Relaxed surfaces of Sc3IrO7 (C2221)

Miller indices refer to the conventional cell with roughly a = 7.2 Å, b = 10.1 Å, c = 7.0 Å. A slab's termination, or an adsorbate's site, needn't be the most stable one. Unless it was free, the lattice is the bulk crystal's, which may come from another functional.

A (011) slab (8 Ir, 56 O and 24 Sc atoms), relaxed in r2SCAN with the first 38 atoms held:
88
Lattice="7.1554 0 0 0 12.1355 0 0 0 25.3378" pbc="T T F"
O 3.578 2.159 9.319
O 2.072 5.035 9.441
O 0 8.292 9.364
O 4.968 4.954 9.451
Sc 1.664 3.022 9.883
Sc 5.492 2.985 9.936
Sc 3.334 0.091 9.994
Ir 7.145 0.091 9.994
Sc 0.244 6.158 9.994
Ir 3.588 6.158 9.994
Sc 1.664 9.294 10.105
Sc 5.492 9.331 10.052
O 2.072 7.282 10.547
O 4.968 7.363 10.537
O 0 4.025 10.624
O 3.578 10.157 10.669
O 1.506 0.995 10.86
O 5.765 1.014 10.939
O 0 10.538 10.935
O 2.187 3.242 11.899
O 3.578 5.854 11.902
O 5.083 3.261 11.978
O 3.578 0.231 12.214
O 0 6.235 12.169
O 1.39 9.029 12.3
O 5.65 9.11 12.291
Sc 5.241 7.097 12.733
Ir 3.568 4.166 12.843
Sc 6.912 4.166 12.843
Sc 1.914 7.06 12.785
Ir 0.01 10.234 12.843
Sc 3.821 10.234 12.843
Sc 1.914 1.271 12.902
Sc 5.241 1.234 12.954
O 1.39 11.438 13.387
O 5.65 11.357 13.396
O 0 2.097 13.518
O 3.578 8.1 13.473
O 2.302 7.143 6.048
O 3.585 9.858 6.071
O 5.192 7.244 6.3
O 1.152 0.71 6.354
O 5.573 0.965 6.485
O 3.634 4.195 6.634
O 7.092 10.13 6.728
Ir 3.584 8.148 6.911
Ir 7.125 1.842 7.135
Sc 1.865 10.899 7.126
Sc 5.209 11.037 7.13
Sc 3.81 2.186 7.306
Sc 1.982 5.145 7.322
Sc 5.213 5.227 7.382
Sc 6.87 8.221 7.366
O 1.51 3.098 7.602
O 3.485 0.006 7.699
O 5.696 3.18 7.712
O 0.05 6.014 7.808
O 2.148 8.942 7.991
O 3.561 6.477 8.051
O 4.973 9.033 8.051
O 0.017 1.816 9.049
O 1.522 11.251 9.118
O 5.675 11.298 9.078
O 5.097 5.139 13.72
O 3.589 2.441 13.789
O 2.093 5.094 13.757
O 1.395 7.36 14.786
O 5.726 7.448 14.846
O 7.136 9.914 14.786
O 3.629 10.378 15.029
O 2.122 1.072 15.125
O 7.06 4.249 15.14
O 5.092 1.165 15.237
Sc 0.236 2.069 15.531
Sc 3.292 8.171 15.471
Sc 1.635 11.163 15.457
Sc 5.56 11.246 15.515
Ir 3.553 2.416 15.703
Sc 1.63 5.358 15.705
Sc 5.442 5.491 15.715
Ir 0.004 8.243 15.925
O 3.512 6.262 16.109
O 0.056 0.06 16.204
O 1.998 3.292 16.342
O 4.73 3.547 16.495
O 1.614 9.148 16.537
O 0.006 6.533 16.766
O 5.878 9.248 16.789

A (011) slab (8 Ir, 56 O and 24 Sc atoms), relaxed in r2SCAN with the first 44 atoms held:
88
Lattice="7.1554 0 0 0 12.1355 0 0 0 25.3378" pbc="T T F"
O 2.299 7.145 6.05
O 3.584 9.859 6.072
O 1.154 0.712 6.346
O 5.191 7.244 6.299
O 5.577 0.964 6.492
O 3.634 4.196 6.632
O 7.091 10.13 6.728
Ir 3.583 8.148 6.912
Ir 7.13 1.842 7.135
Sc 1.865 10.9 7.124
Sc 5.208 11.036 7.132
Sc 3.811 2.187 7.307
Sc 1.983 5.146 7.322
Sc 5.214 5.227 7.381
Sc 6.87 8.221 7.367
O 1.514 3.094 7.602
O 3.484 0.007 7.698
O 5.7 3.182 7.712
O 0.05 6.014 7.808
O 2.151 8.945 7.994
O 3.56 6.477 8.051
O 4.974 9.032 8.051
O 0.015 1.816 9.049
O 1.521 11.253 9.118
O 5.673 11.298 9.079
O 3.578 2.159 9.319
O 2.072 5.035 9.441
O 0 8.292 9.364
O 4.968 4.954 9.451
Sc 1.664 3.022 9.883
Sc 5.492 2.985 9.936
Sc 3.334 0.091 9.994
Ir 7.145 0.091 9.994
Sc 0.244 6.158 9.994
Ir 3.588 6.158 9.994
Sc 1.664 9.294 10.105
Sc 5.492 9.331 10.052
O 2.072 7.282 10.547
O 4.968 7.363 10.537
O 0 4.025 10.624
O 3.578 10.157 10.669
O 1.506 0.995 10.86
O 5.765 1.014 10.939
O 0 10.538 10.935
O 2.357 3.105 11.825
O 3.551 5.839 11.885
O 5.158 3.288 12.05
O 7.063 6.258 12.122
O 3.657 0.237 12.186
O 1.232 8.906 12.204
O 5.577 9.172 12.309
Sc 1.824 6.989 12.715
Sc 5.196 7.14 12.728
Ir 3.564 4.159 12.848
Ir 0.011 10.191 12.827
Sc 3.841 10.357 12.828
Sc 1.995 1.221 12.876
Sc 5.312 1.293 12.946
Sc 6.898 4.248 12.909
O 3.456 8.138 13.354
O 1.561 11.275 13.356
O 0.122 2.066 13.463
O 5.739 11.449 13.452
O 1.93 4.994 13.64
O 5.037 5.213 13.731
O 3.623 2.434 13.799
O 1.309 7.297 14.708
O 7.127 9.88 14.767
O 5.598 7.508 14.883
O 3.707 10.358 15.043
O 2.207 1.004 15.106
O 6.969 4.224 15.108
O 5.186 1.231 15.264
Sc 3.285 8.138 15.357
Sc 1.694 11.101 15.431
Sc 0.272 2.019 15.485
Sc 5.604 11.27 15.52
Sc 1.561 5.324 15.641
Ir 3.569 2.405 15.702
Sc 5.376 5.499 15.724
Ir 7.152 8.224 15.902
O 3.43 6.217 16.028
O 0.128 0.029 16.18
O 1.955 3.264 16.259
O 4.658 3.578 16.543
O 1.654 9.089 16.454
O 7.122 6.499 16.724
O 5.981 9.261 16.853

A (011) slab with H added as an adsorbate (1 H, 8 Ir, 56 O and 24 Sc atoms, net moment 1 μB), relaxed in r2SCAN with the first 44 atoms held:
89
Lattice="7.1554 0 0 0 12.1355 0 0 0 25.3378" pbc="T T F"
O 2.299 7.145 6.05
O 3.584 9.859 6.072
O 1.154 0.712 6.346
O 5.191 7.244 6.299
O 5.577 0.964 6.492
O 3.634 4.196 6.632
O 7.091 10.13 6.728
Ir 3.583 8.148 6.912
Ir 7.13 1.842 7.135
Sc 1.865 10.9 7.124
Sc 5.208 11.036 7.132
Sc 3.811 2.187 7.307
Sc 1.983 5.146 7.322
Sc 5.214 5.227 7.381
Sc 6.87 8.221 7.367
O 1.514 3.094 7.602
O 3.484 0.007 7.698
O 5.7 3.182 7.712
O 0.05 6.014 7.808
O 2.151 8.945 7.994
O 3.56 6.477 8.051
O 4.974 9.032 8.051
O 0.015 1.816 9.049
O 1.521 11.253 9.118
O 5.673 11.298 9.079
O 3.578 2.159 9.319
O 2.072 5.035 9.441
O 0 8.292 9.364
O 4.968 4.954 9.451
Sc 1.664 3.022 9.883
Sc 5.492 2.985 9.936
Sc 3.334 0.091 9.994
Ir 7.145 0.091 9.994
Sc 0.244 6.158 9.994
Ir 3.588 6.158 9.994
Sc 1.664 9.294 10.105
Sc 5.492 9.331 10.052
O 2.072 7.282 10.547
O 4.968 7.363 10.537
O 0 4.025 10.624
O 3.578 10.157 10.669
O 1.506 0.995 10.86
O 5.765 1.014 10.939
O 0 10.538 10.935
O 4.791 3.082 11.854
O 3.605 5.831 11.887
O 1.997 3.288 12.03
O 0.115 6.247 12.141
O 3.502 0.225 12.199
O 5.951 8.89 12.208
O 1.601 9.166 12.311
Sc 5.342 6.971 12.663
Sc 1.973 7.13 12.765
Ir 0.003 10.183 12.831
Sc 3.361 10.35 12.837
Sc 5.167 1.202 12.882
Sc 1.853 1.297 12.932
Sc 0.244 4.226 12.919
Ir 3.583 4.152 12.858
O 3.714 8.122 13.362
O 5.59 11.245 13.364
O 1.417 11.456 13.438
O 7.052 2.042 13.457
O 5.227 4.976 13.638
O 2.112 5.207 13.745
O 3.52 2.43 13.81
O 5.816 7.238 14.704
O 0.075 9.875 14.773
O 1.562 7.519 14.897
O 3.467 10.356 15.036
O 4.959 0.995 15.106
O 0.185 4.166 15.097
O 1.976 1.225 15.265
Sc 3.864 8.112 15.362
Sc 5.48 11.096 15.425
Sc 6.9 2.008 15.481
Sc 1.576 11.28 15.51
Ir 3.598 2.393 15.712
Sc 5.595 5.295 15.657
Sc 1.758 5.469 15.747
Ir 7.122 8.183 15.815
O 3.706 6.205 16.05
O 7.039 0.018 16.193
O 5.206 3.235 16.296
O 5.527 9.073 16.437
O 2.501 3.559 16.556
O 0.032 6.41 16.669
O 1.288 9.336 16.88
H 1.128 9.268 17.826

A (011) slab with H added as an adsorbate (1 H, 8 Ir, 56 O and 24 Sc atoms, net moment 1 μB), relaxed in r2SCAN with the first 44 atoms held:
89
Lattice="7.1554 0 0 0 12.1355 0 0 0 25.3378" pbc="T T F"
O 2.299 7.145 6.05
O 3.584 9.859 6.072
O 1.154 0.712 6.346
O 5.191 7.244 6.299
O 5.577 0.964 6.492
O 3.634 4.196 6.632
O 7.091 10.13 6.728
Ir 3.583 8.148 6.912
Ir 7.13 1.842 7.135
Sc 1.865 10.9 7.124
Sc 5.208 11.036 7.132
Sc 3.811 2.187 7.307
Sc 1.983 5.146 7.322
Sc 5.214 5.227 7.381
Sc 6.87 8.221 7.367
O 1.514 3.094 7.602
O 3.484 0.007 7.698
O 5.7 3.182 7.712
O 0.05 6.014 7.808
O 2.151 8.945 7.994
O 3.56 6.477 8.051
O 4.974 9.032 8.051
O 0.015 1.816 9.049
O 1.521 11.253 9.118
O 5.673 11.298 9.079
O 3.578 2.159 9.319
O 2.072 5.035 9.441
O 0 8.292 9.364
O 4.968 4.954 9.451
Sc 1.664 3.022 9.883
Sc 5.492 2.985 9.936
Sc 3.334 0.091 9.994
Ir 7.145 0.091 9.994
Sc 0.244 6.158 9.994
Ir 3.588 6.158 9.994
Sc 1.664 9.294 10.105
Sc 5.492 9.331 10.052
O 2.072 7.282 10.547
O 4.968 7.363 10.537
O 0 4.025 10.624
O 3.578 10.157 10.669
O 1.506 0.995 10.86
O 5.765 1.014 10.939
O 0 10.538 10.935
O 2.114 3.245 11.925
O 3.54 5.815 11.921
O 5.135 3.281 12.014
O 7.095 6.242 12.065
O 3.638 0.275 12.203
O 1.266 8.923 12.208
O 5.608 9.137 12.31
Sc 0.013 4.139 12.614
Sc 1.834 6.992 12.735
Sc 5.209 7.088 12.754
Ir 0.027 10.196 12.824
Sc 3.868 10.337 12.823
Sc 1.983 1.26 12.889
Ir 3.565 4.158 12.912
Sc 5.286 1.311 12.972
O 3.48 8.126 13.331
O 1.538 11.32 13.353
O 5.741 11.433 13.428
O 0.081 2.115 13.553
O 1.791 4.98 13.718
O 5.164 5.099 13.791
O 3.642 2.494 13.881
O 1.365 7.343 14.699
O 5.561 7.485 14.847
O 0.03 9.89 14.751
H 5.765 3.552 14.994
O 3.724 10.327 14.992
O 2.182 0.936 15.114
O 5.143 1.087 15.289
Sc 3.269 8.192 15.361
Sc 1.701 10.998 15.473
Sc 5.618 11.195 15.532
Sc 0.242 1.891 15.616
Sc 1.662 5.333 15.738
Ir 3.497 2.163 15.838
O 6.314 3.766 15.765
Sc 5.36 5.69 15.77
Ir 0.006 8.232 15.842
O 1.808 3.258 16.098
O 3.438 6.212 16.124
O 0.146 12.077 16.245
O 1.75 9.119 16.443
O 0.015 6.359 16.601
O 5.972 9.24 16.794
O 4.077 2.499 17.427

A (011) slab (8 Ir, 56 O and 24 Sc atoms), relaxed in r2SCAN with the first 44 atoms held:
88
Lattice="7.1554 0 0 0 12.1355 0 0 0 25.3378" pbc="T T F"
O 2.299 7.145 6.05
O 3.584 9.859 6.072
O 1.154 0.712 6.346
O 5.191 7.244 6.299
O 5.577 0.964 6.492
O 3.634 4.196 6.632
O 7.091 10.13 6.728
Ir 3.583 8.148 6.912
Ir 7.13 1.842 7.135
Sc 1.865 10.9 7.124
Sc 5.208 11.036 7.132
Sc 3.811 2.187 7.307
Sc 1.983 5.146 7.322
Sc 5.214 5.227 7.381
Sc 6.87 8.221 7.367
O 1.514 3.094 7.602
O 3.484 0.007 7.698
O 5.7 3.182 7.712
O 0.05 6.014 7.808
O 2.151 8.945 7.994
O 3.56 6.477 8.051
O 4.974 9.032 8.051
O 0.015 1.816 9.049
O 1.521 11.253 9.118
O 5.673 11.298 9.079
O 3.578 2.159 9.319
O 2.072 5.035 9.441
O 0 8.292 9.364
O 4.968 4.954 9.451
Sc 1.664 3.022 9.883
Sc 5.492 2.985 9.936
Sc 3.334 0.091 9.994
Ir 7.145 0.091 9.994
Sc 0.244 6.158 9.994
Ir 3.588 6.158 9.994
Sc 1.664 9.294 10.105
Sc 5.492 9.331 10.052
O 2.072 7.282 10.547
O 4.968 7.363 10.537
O 0 4.025 10.624
O 3.578 10.157 10.669
O 1.506 0.995 10.86
O 5.765 1.014 10.939
O 0 10.538 10.935
O 4.794 3.076 11.854
O 3.611 5.829 11.885
O 1.997 3.287 12.031
O 0.12 6.244 12.139
O 3.494 0.224 12.202
O 5.949 8.887 12.195
O 1.594 9.165 12.309
Sc 5.348 6.971 12.67
Sc 1.973 7.133 12.771
Ir 7.144 10.177 12.826
Sc 3.354 10.347 12.838
Sc 5.163 1.193 12.885
Sc 1.846 1.293 12.937
Ir 3.587 4.147 12.853
Sc 0.248 4.234 12.921
O 3.72 8.13 13.349
O 5.567 11.234 13.366
O 1.399 11.45 13.44
O 7.046 2.052 13.47
O 5.235 4.977 13.631
O 2.126 5.203 13.742
O 3.515 2.425 13.808
O 5.858 7.278 14.693
O 0.029 9.863 14.765
O 1.574 7.498 14.891
O 3.444 10.343 15.048
O 4.951 0.989 15.112
O 0.194 4.211 15.109
O 1.972 1.213 15.267
Sc 3.888 8.118 15.352
Sc 5.461 11.082 15.439
Sc 6.892 2.003 15.489
Sc 1.551 11.261 15.511
Sc 5.6 5.311 15.632
Ir 3.594 2.388 15.708
Sc 1.788 5.483 15.733
Ir 0.005 8.208 15.899
O 3.735 6.2 16.028
O 7.028 0.012 16.181
O 5.209 3.249 16.26
O 2.503 3.563 16.544
O 5.501 9.069 16.451
O 0.038 6.484 16.722
O 1.163 9.246 16.86

A (011) slab (8 Ir, 56 O and 24 Sc atoms), relaxed in HSE06+D4 with the first 44 atoms held:
88
Lattice="7.1554 0 0 0 12.1355 0 0 0 25.3378" pbc="T T F"
O 2.299 7.145 6.05
O 3.584 9.859 6.072
O 1.154 0.712 6.346
O 5.191 7.244 6.299
O 5.577 0.964 6.492
O 3.634 4.196 6.632
O 7.091 10.13 6.728
Ir 3.583 8.148 6.912
Ir 7.13 1.842 7.135
Sc 1.865 10.9 7.124
Sc 5.208 11.036 7.132
Sc 3.811 2.187 7.307
Sc 1.983 5.146 7.322
Sc 5.214 5.227 7.381
Sc 6.87 8.221 7.367
O 1.514 3.094 7.602
O 3.484 0.007 7.698
O 5.7 3.182 7.712
O 0.05 6.014 7.808
O 2.151 8.945 7.994
O 3.56 6.477 8.051
O 4.974 9.032 8.051
O 0.015 1.816 9.049
O 1.521 11.253 9.118
O 5.673 11.298 9.079
O 3.578 2.159 9.319
O 2.072 5.035 9.441
O 0 8.292 9.364
O 4.968 4.954 9.451
Sc 1.664 3.022 9.883
Sc 5.492 2.985 9.936
Sc 3.334 0.091 9.994
Ir 7.145 0.091 9.994
Sc 0.244 6.158 9.994
Ir 3.588 6.158 9.994
Sc 1.664 9.294 10.105
Sc 5.492 9.331 10.052
O 2.072 7.282 10.547
O 4.968 7.363 10.537
O 0 4.025 10.624
O 3.578 10.157 10.669
O 1.506 0.995 10.86
O 5.765 1.014 10.939
O 0 10.538 10.935
O 2.369 3.092 11.803
O 3.548 5.839 11.855
O 5.153 3.282 12.021
O 7.066 6.266 12.083
O 3.647 0.222 12.174
O 1.214 8.906 12.2
O 5.586 9.171 12.295
Sc 1.825 6.982 12.685
Sc 5.199 7.138 12.703
Sc 1.994 1.226 12.829
Ir 3.566 4.154 12.806
Sc 6.89 4.244 12.847
Ir 0.005 10.182 12.802
Sc 3.846 10.356 12.788
Sc 5.309 1.295 12.891
O 3.458 8.135 13.305
O 1.527 11.271 13.315
O 0.121 2.065 13.421
O 5.752 11.447 13.387
O 1.935 4.999 13.574
O 5.041 5.221 13.659
O 3.632 2.429 13.755
O 1.315 7.289 14.651
O 7.099 9.862 14.723
O 5.614 7.496 14.824
O 6.964 4.232 15.04
O 3.71 10.364 14.986
O 2.211 0.991 15.063
O 5.164 1.211 15.201
Sc 3.27 8.126 15.292
Sc 0.271 2.025 15.413
Sc 1.678 11.093 15.369
Sc 5.588 11.312 15.428
Ir 3.546 2.378 15.629
Sc 1.566 5.307 15.554
Sc 5.377 5.507 15.629
Ir 0.008 8.201 15.84
O 3.436 6.213 15.943
O 0.12 0.029 16.093
O 1.94 3.252 16.166
O 4.63 3.561 16.416
O 1.653 9.085 16.367
O 7.141 6.495 16.647
O 6.017 9.174 16.831

A (011) slab with H added as an adsorbate (1 H, 8 Ir, 56 O and 24 Sc atoms, net moment 1 μB), relaxed in HSE06+D4 with the first 44 atoms held:
89
Lattice="7.1554 0 0 0 12.1355 0 0 0 25.3378" pbc="T T F"
O 2.299 7.145 6.05
O 3.584 9.859 6.072
O 1.154 0.712 6.346
O 5.191 7.244 6.299
O 5.577 0.964 6.492
O 3.634 4.196 6.632
O 7.091 10.13 6.728
Ir 3.583 8.148 6.912
Ir 7.13 1.842 7.135
Sc 1.865 10.9 7.124
Sc 5.208 11.036 7.132
Sc 3.811 2.187 7.307
Sc 1.983 5.146 7.322
Sc 5.214 5.227 7.381
Sc 6.87 8.221 7.367
O 1.514 3.094 7.602
O 3.484 0.007 7.698
O 5.7 3.182 7.712
O 0.05 6.014 7.808
O 2.151 8.945 7.994
O 3.56 6.477 8.051
O 4.974 9.032 8.051
O 0.015 1.816 9.049
O 1.521 11.253 9.118
O 5.673 11.298 9.079
O 3.578 2.159 9.319
O 2.072 5.035 9.441
O 0 8.292 9.364
O 4.968 4.954 9.451
Sc 1.664 3.022 9.883
Sc 5.492 2.985 9.936
Sc 3.334 0.091 9.994
Ir 7.145 0.091 9.994
Sc 0.244 6.158 9.994
Ir 3.588 6.158 9.994
Sc 1.664 9.294 10.105
Sc 5.492 9.331 10.052
O 2.072 7.282 10.547
O 4.968 7.363 10.537
O 0 4.025 10.624
O 3.578 10.157 10.669
O 1.506 0.995 10.86
O 5.765 1.014 10.939
O 0 10.538 10.935
O 4.777 3.073 11.832
O 3.609 5.83 11.856
O 1.997 3.278 12.002
O 0.106 6.254 12.099
O 3.498 0.21 12.184
O 5.962 8.891 12.21
O 1.589 9.165 12.291
Sc 5.338 6.957 12.637
Sc 1.967 7.13 12.734
Sc 5.159 1.205 12.834
Ir 3.575 4.148 12.816
Ir 7.154 10.175 12.802
Sc 3.352 10.349 12.797
Sc 1.845 1.291 12.885
Sc 0.251 4.219 12.856
O 3.709 8.114 13.314
O 5.607 11.245 13.316
O 7.05 2.04 13.416
O 1.393 11.445 13.381
O 5.213 4.984 13.578
O 2.1 5.214 13.671
O 3.498 2.425 13.766
O 5.813 7.231 14.652
O 0.068 9.862 14.721
O 1.524 7.509 14.825
O 0.181 4.174 15.03
O 3.468 10.356 14.978
O 4.95 0.985 15.056
O 1.997 1.191 15.211
Sc 3.88 8.101 15.297
Sc 6.895 2.012 15.411
Sc 5.481 11.098 15.358
Sc 1.568 11.279 15.44
Ir 3.606 2.365 15.638
Sc 5.588 5.279 15.573
Sc 1.743 5.48 15.652
Ir 7.111 8.171 15.753
O 3.692 6.21 15.965
O 7.038 0.019 16.108
O 5.208 3.223 16.199
O 2.517 3.546 16.428
O 5.539 9.057 16.366
O 0.02 6.412 16.592
O 1.261 9.307 16.815
H 1.142 9.209 17.761

A (011) slab with N added as an adsorbate (8 Ir, 1 N, 56 O and 24 Sc atoms, net moment 3 μB), relaxed in RPBE with the first 59 atoms held:
89
Lattice="7.3164 0 0 0 12.3302 0 0 0 25.5335" pbc="T T F"
O 6.028 3.115 6.081
O 0.006 5.848 6.054
O 4.778 8.952 6.224
O 1.636 3.233 6.302
O 2.095 9.147 6.652
O 7.313 0.046 6.767
O 3.617 6.143 6.762
Ir 0.02 4.151 6.941
Ir 3.773 10.134 7.098
Sc 5.572 6.889 7.176
Sc 1.692 7.131 7.184
Sc 5.702 1.206 7.35
Sc 3.285 4.229 7.411
Sc 0.474 10.34 7.35
Sc 1.651 1.139 7.456
O 4.969 11.52 7.627
O 7.196 8.176 7.676
O 2.209 11.434 7.747
O 3.694 2.007 7.871
O 0.001 2.46 8.099
O 5.922 5.012 8.072
O 1.441 5.061 8.088
O 2.172 7.345 9.144
O 3.673 10.031 9.092
O 5.195 7.376 9.195
O 3.658 4.317 9.444
O 0 10.378 9.372
O 1.379 0.885 9.513
O 5.78 0.993 9.508
Sc 1.959 11.243 10.024
Sc 5.357 11.289 9.957
Ir 0.016 2.133 10.071
Sc 3.988 2.133 10.071
Sc 1.959 5.354 10.117
Ir 3.642 8.298 10.071
Sc 6.987 8.298 10.071
Sc 5.357 5.307 10.184
O 5.78 3.274 10.633
O 1.379 3.381 10.628
O 3.658 12.279 10.697
O 0 6.218 10.769
O 5.195 9.221 10.946
O 3.658 6.607 11.04
O 2.279 9.253 11.049
O 0 1.808 11.993
O 5.937 11.492 11.984
O 1.536 11.525 12.087
O 3.658 2.197 12.264
O 0 8.466 12.337
O 5.037 5.034 12.405
O 2.122 5.142 12.4
Sc 1.699 3.108 12.85
Sc 5.618 3.062 12.916
Sc 3.329 0.117 12.963
Ir 7.3 0.117 12.963
Sc 0.329 6.282 12.963
Ir 3.674 6.282 12.963
Sc 5.618 9.503 13.01
Sc 1.699 9.456 13.076
O 7.292 4.12 13.551
O 2.133 7.452 13.566
O 5.065 7.518 13.568
O 3.729 10.366 13.632
O 1.53 1.119 13.842
O 5.819 1.039 13.891
O 0.012 10.751 13.961
O 5.109 3.336 14.93
O 3.643 5.936 14.941
O 2.216 3.468 14.983
O 0.079 6.378 15.184
O 3.46 0.228 15.333
O 5.867 9.228 15.323
O 1.57 9.332 15.387
Sc 6.971 4.148 15.599
Sc 5.324 7.154 15.626
Sc 2.057 7.322 15.675
Sc 3.969 10.333 15.68
Sc 1.943 1.638 15.829
Sc 5.313 1.201 15.852
Ir 3.713 4.262 16.097
Ir 7.265 10.383 16.052
O 7.295 2.206 16.268
O 3.756 8.266 16.357
O 5.614 11.521 16.371
O 5.357 5.154 16.717
O 3.687 2.531 16.949
O 2.462 5.245 17.045
O 1.431 11.438 17.398
N 0.607 10.551 17.769

A (011) slab with N added as an adsorbate (8 Ir, 1 N, 56 O and 24 Sc atoms, net moment 0.3 μB), relaxed in RPBE with the first 59 atoms held:
89
Lattice="7.3164 0 0 0 12.3302 0 0 0 25.5335" pbc="T T F"
O 6.028 3.115 6.081
O 0.006 5.848 6.054
O 4.778 8.952 6.224
O 1.636 3.233 6.302
O 2.095 9.147 6.652
O 7.313 0.046 6.767
O 3.617 6.143 6.762
Ir 0.02 4.151 6.941
Ir 3.773 10.134 7.098
Sc 5.572 6.889 7.176
Sc 1.692 7.131 7.184
Sc 5.702 1.206 7.35
Sc 3.285 4.229 7.411
Sc 0.474 10.34 7.35
Sc 1.651 1.139 7.456
O 4.969 11.52 7.627
O 7.196 8.176 7.676
O 2.209 11.434 7.747
O 3.694 2.007 7.871
O 0.001 2.46 8.099
O 5.922 5.012 8.072
O 1.441 5.061 8.088
O 2.172 7.345 9.144
O 3.673 10.031 9.092
O 5.195 7.376 9.195
O 3.658 4.317 9.444
O 0 10.378 9.372
O 1.379 0.885 9.513
O 5.78 0.993 9.508
Sc 1.959 11.243 10.024
Sc 5.357 11.289 9.957
Ir 0.016 2.133 10.071
Sc 3.988 2.133 10.071
Sc 1.959 5.354 10.117
Ir 3.642 8.298 10.071
Sc 6.987 8.298 10.071
Sc 5.357 5.307 10.184
O 5.78 3.274 10.633
O 1.379 3.381 10.628
O 3.658 12.279 10.697
O 0 6.218 10.769
O 5.195 9.221 10.946
O 3.658 6.607 11.04
O 2.279 9.253 11.049
O 0 1.808 11.993
O 5.937 11.492 11.984
O 1.536 11.525 12.087
O 3.658 2.197 12.264
O 0 8.466 12.337
O 5.037 5.034 12.405
O 2.122 5.142 12.4
Sc 1.699 3.108 12.85
Sc 5.618 3.062 12.916
Sc 3.329 0.117 12.963
Ir 7.3 0.117 12.963
Sc 0.329 6.282 12.963
Ir 3.674 6.282 12.963
Sc 5.618 9.503 13.01
Sc 1.699 9.456 13.076
O 7.286 4.144 13.548
O 5.066 7.522 13.563
O 3.689 10.351 13.612
O 2.112 7.481 13.67
O 1.537 1.096 13.851
O 5.869 1.076 13.918
O 7.293 10.72 13.999
O 5.081 3.346 14.921
O 3.678 5.9 14.931
O 2.247 3.424 14.956
O 0.053 6.392 15.199
O 3.579 0.232 15.26
O 5.774 9.349 15.314
Sc 6.934 4.225 15.615
Sc 5.304 7.268 15.613
O 1.839 9.849 15.569
Sc 4.041 10.399 15.661
Sc 2.098 6.993 15.821
Sc 5.324 1.393 15.864
Sc 1.884 1.484 15.884
Ir 7.255 10.777 16.007
Ir 3.671 4.225 16.076
O 7.229 2.343 16.265
O 3.646 8.216 16.337
N 0.981 9.25 16.406
O 5.65 11.614 16.547
O 5.289 5.141 16.734
O 1.024 12.081 16.78
O 3.664 2.5 16.948
O 2.366 5.251 16.993

A (011) slab with N added as an adsorbate (8 Ir, 1 N, 56 O and 24 Sc atoms, net moment 1 μB), relaxed in RPBE with the first 59 atoms held:
89
Lattice="7.3164 0 0 0 12.3302 0 0 0 25.5335" pbc="T T F"
O 6.028 3.115 6.081
O 0.006 5.848 6.054
O 4.778 8.952 6.224
O 1.636 3.233 6.302
O 2.095 9.147 6.652
O 7.313 0.046 6.767
O 3.617 6.143 6.762
Ir 0.02 4.151 6.941
Ir 3.773 10.134 7.098
Sc 5.572 6.889 7.176
Sc 1.692 7.131 7.184
Sc 5.702 1.206 7.35
Sc 3.285 4.229 7.411
Sc 0.474 10.34 7.35
Sc 1.651 1.139 7.456
O 4.969 11.52 7.627
O 7.196 8.176 7.676
O 2.209 11.434 7.747
O 3.694 2.007 7.871
O 0.001 2.46 8.099
O 5.922 5.012 8.072
O 1.441 5.061 8.088
O 2.172 7.345 9.144
O 3.673 10.031 9.092
O 5.195 7.376 9.195
O 3.658 4.317 9.444
O 0 10.378 9.372
O 1.379 0.885 9.513
O 5.78 0.993 9.508
Sc 1.959 11.243 10.024
Sc 5.357 11.289 9.957
Ir 0.016 2.133 10.071
Sc 3.988 2.133 10.071
Sc 1.959 5.354 10.117
Ir 3.642 8.298 10.071
Sc 6.987 8.298 10.071
Sc 5.357 5.307 10.184
O 5.78 3.274 10.633
O 1.379 3.381 10.628
O 3.658 12.279 10.697
O 0 6.218 10.769
O 5.195 9.221 10.946
O 3.658 6.607 11.04
O 2.279 9.253 11.049
O 0 1.808 11.993
O 5.937 11.492 11.984
O 1.536 11.525 12.087
O 3.658 2.197 12.264
O 0 8.466 12.337
O 5.037 5.034 12.405
O 2.122 5.142 12.4
Sc 1.699 3.108 12.85
Sc 5.618 3.062 12.916
Sc 3.329 0.117 12.963
Ir 7.3 0.117 12.963
Sc 0.329 6.282 12.963
Ir 3.674 6.282 12.963
Sc 5.618 9.503 13.01
Sc 1.699 9.456 13.076
O 7.28 4.141 13.564
O 2.118 7.439 13.589
O 5.045 7.539 13.597
O 3.646 10.351 13.612
O 1.625 1.048 13.887
O 5.826 1.062 13.915
O 0.034 10.723 13.944
O 5.063 3.349 14.923
O 3.62 5.932 14.929
O 2.178 3.419 14.986
O 0.048 6.407 15.2
O 1.597 9.358 15.409
O 5.752 9.375 15.404
O 3.802 0.004 15.619
Sc 6.962 4.239 15.614
Sc 3.677 10.22 15.641
Sc 2.037 7.218 15.708
Sc 5.286 7.204 15.654
Sc 1.821 1.447 15.932
Sc 5.296 1.483 15.85
Ir 3.617 4.263 16.071
Ir -0.001 10.435 16.101
O 7.217 2.296 16.298
O 3.678 8.187 16.408
O 1.099 11.911 16.488
O 5.297 5.17 16.688
O 3.634 2.519 16.924
O 2.347 5.271 16.985
O 5.936 10.999 17.751
N 6.81 10.085 17.87
